Relaxed structures: Mg3BeN2O

In Mg3BeN2O, every N atom was replaced by P or As. Each began in the structure of Mg3BeN2O, and the atoms and the lattice relaxed within its symmetry.

Mg3BeN2O (P4/mmm), relaxed in HSE06 (our DFT code):
{"group": "P4/mmm", "cell": {"a": 3.073, "c": 7.554}, "sites": [["Be", "1b", 0, 0, 0.5], ["Mg", "1a", 0, 0, 0], ["Mg", "2h", 0.5, 0.5, 0.2662], ["N", "2g", 0, 0, 0.2984], ["O", "1c", 0.5, 0.5, 0]]}

Mg3BeN2O (P4/mmm), relaxed in AM05 (VASP):
{"group": "P4/mmm", "cell": {"a": 3.077, "c": 7.571}, "sites": [["Be", "1b", 0, 0, 0.5], ["Mg", "1a", 0, 0, 0], ["Mg", "2h", 0.5, 0.5, 0.2674], ["N", "2g", 0, 0, 0.2974], ["O", "1c", 0.5, 0.5, 0]]}

Mg3BeN2O (P4/mmm), relaxed in TPSS (VASP):
{"group": "P4/mmm", "cell": {"a": 3.093, "c": 7.593}, "sites": [["Be", "1b", 0, 0, 0.5], ["Mg", "1a", 0, 0, 0], ["Mg", "2h", 0.5, 0.5, 0.2672], ["N", "2g", 0, 0, 0.2978], ["O", "1c", 0.5, 0.5, 0]]}

Mg3BeP2O (P4/mmm), unstable to distortion according to a learned potential, relaxed in PBEsol (Quantum ESPRESSO):
{"group": "P4/mmm", "cell": {"a": 3.649, "c": 8.893}, "sites": [["Be", "1b", 0, 0, 0.5], ["Mg", "1a", 0, 0, 0], ["Mg", "2h", 0.5, 0.5, 0.2247], ["O", "1c", 0.5, 0.5, 0], ["P", "2g", 0, 0, 0.2795]]}

Mg3BeP2O (P4/mmm), unstable to distortion according to a learned potential, relaxed in r2SCAN (our DFT code):
{"group": "P4/mmm", "cell": {"a": 3.674, "c": 8.874}, "sites": [["Be", "1b", 0, 0, 0.5], ["Mg", "1a", 0, 0, 0], ["Mg", "2h", 0.5, 0.5, 0.2239], ["O", "1c", 0.5, 0.5, 0], ["P", "2g", 0, 0, 0.2795]]}

Mg3BeP2O (P4/mmm), unstable to distortion according to a learned potential, relaxed in AM05 (VASP):
{"group": "P4/mmm", "cell": {"a": 3.655, "c": 8.902}, "sites": [["Be", "1b", 0, 0, 0.5], ["Mg", "1a", 0, 0, 0], ["Mg", "2h", 0.5, 0.5, 0.2242], ["O", "1c", 0.5, 0.5, 0], ["P", "2g", 0, 0, 0.2796]]}

Mg3BeP2O (P4/mmm), unstable to distortion according to a learned potential, relaxed in TPSS (VASP):
{"group": "P4/mmm", "cell": {"a": 3.683, "c": 8.915}, "sites": [["Be", "1b", 0, 0, 0.5], ["Mg", "1a", 0, 0, 0], ["Mg", "2h", 0.5, 0.5, 0.2244], ["O", "1c", 0.5, 0.5, 0], ["P", "2g", 0, 0, 0.2798]]}

Mg3BeAs2O (P4/mmm), unstable to distortion according to a learned potential, relaxed in PBEsol (Quantum ESPRESSO):
{"group": "P4/mmm", "cell": {"a": 3.758, "c": 9.16}, "sites": [["As", "2g", 0, 0, 0.2772], ["Be", "1b", 0, 0, 0.5], ["Mg", "1a", 0, 0, 0], ["Mg", "2h", 0.5, 0.5, 0.2164], ["O", "1c", 0.5, 0.5, 0]]}

Mg3BeAs2O (P4/mmm), unstable to distortion according to a learned potential, relaxed in r2SCAN (our DFT code):
{"group": "P4/mmm", "cell": {"a": 3.786, "c": 9.104}, "sites": [["As", "2g", 0, 0, 0.2772], ["Be", "1b", 0, 0, 0.5], ["Mg", "1a", 0, 0, 0], ["Mg", "2h", 0.5, 0.5, 0.2166], ["O", "1c", 0.5, 0.5, 0]]}

Mg3BeAs2O (P4/mmm), unstable to distortion according to a learned potential, relaxed in AM05 (VASP):
{"group": "P4/mmm", "cell": {"a": 3.765, "c": 9.163}, "sites": [["As", "2g", 0, 0, 0.2773], ["Be", "1b", 0, 0, 0.5], ["Mg", "1a", 0, 0, 0], ["Mg", "2h", 0.5, 0.5, 0.2161], ["O", "1c", 0.5, 0.5, 0]]}

Mg3BeAs2O (P4/mmm), unstable to distortion according to a learned potential, relaxed in TPSS (VASP):
{"group": "P4/mmm", "cell": {"a": 3.798, "c": 9.179}, "sites": [["As", "2g", 0, 0, 0.2774], ["Be", "1b", 0, 0, 0.5], ["Mg", "1a", 0, 0, 0], ["Mg", "2h", 0.5, 0.5, 0.2163], ["O", "1c", 0.5, 0.5, 0]]}
